Computed properties of La6CO5 (C2/m)

The starting structure is a guess, made by putting other elements into another crystal's structure, and relaxing or resizing it with learned potentials.

Method
Our DFT code relaxed the cell in r2SCAN, with our DFT code's soft PAW datasets, plane waves to 500 eV, Gaussian smearing of 0.1 eV. That geometry also served for the hybrid HSE06 (our DFT code). A copy was also relaxed with PBEsol (our DFT code).

Computing times, on virtual CPUs of a shared AMD EPYC server
Method | k-points | One run
r2SCAN (our DFT code) | 6×6×6 | 1.9 min on 1 CPU
r2SCAN (VASP) | 6×6×6 | not given
PBEsol (our DFT code) | 6×6×6 | 79 s on 1 CPU
r2SCAN+D3(BJ)-ATM (our DFT code) | 6×6×6 | 68 s on 1 CPU
HSE06 (our DFT code) | 6×6×6 | 67 s on 8 CPUs
HISS (our DFT code) | 6×6×6 | 74 s on 8 CPUs
One run is the wall time to compute the 12-atom cell from scratch, at fixed geometry with those k-points, plus any analysis of its bands, orbitals and charges, which differs between methods.

The formation energy's elemental references include diamond-cubic C. HSE06 tends to make a metal's bands too wide and its moments too large, so a GGA is often nearer to measurement. The density of states is a broadened average over interpolated bands, and can be 20% or more from the value at the Fermi level itself.

Structure
data_La6CO5
_symmetry_space_group_name_H-M 'C2/m'
_symmetry_Int_Tables_number 12
_cell_length_a 6.379
_cell_length_b 11.064
_cell_length_c 6.394
_cell_angle_alpha 90
_cell_angle_beta 109.61
_cell_angle_gamma 90
loop_
_atom_site_label
_atom_site_fract_x
_atom_site_fract_y
_atom_site_fract_z
C1 0 0 0
O1 0 0.5 0.5
O2 0 0.3324 0
O3 0 0.159 0.5
La1 0.7497 0 0.2486
La2 0.2492 0.166 0.2499

Properties
Formation energy (eV/atom): r2SCAN gives −2.647, PBEsol gives −2.498
Volume per atom (Å³): r2SCAN gives 17.71, PBEsol gives 17.16
Bulk modulus (GPa): PBEsol gives 131
Density of states within 0.4 eV of E_F (states/eV per atom): r2SCAN gives 0.37, HSE06 gives 0.30, PBEsol gives 0.38
Shear modulus (GPa): PBEsol gives 66
Debye temperature from elasticity (K): PBEsol gives 383

It has no band gap in r2SCAN, and the states at the Fermi level are mainly La d. It has none in HSE06 or HISS either.

Stability
At 0 K, PBEsol finds no imaginary vibration at the zone centre.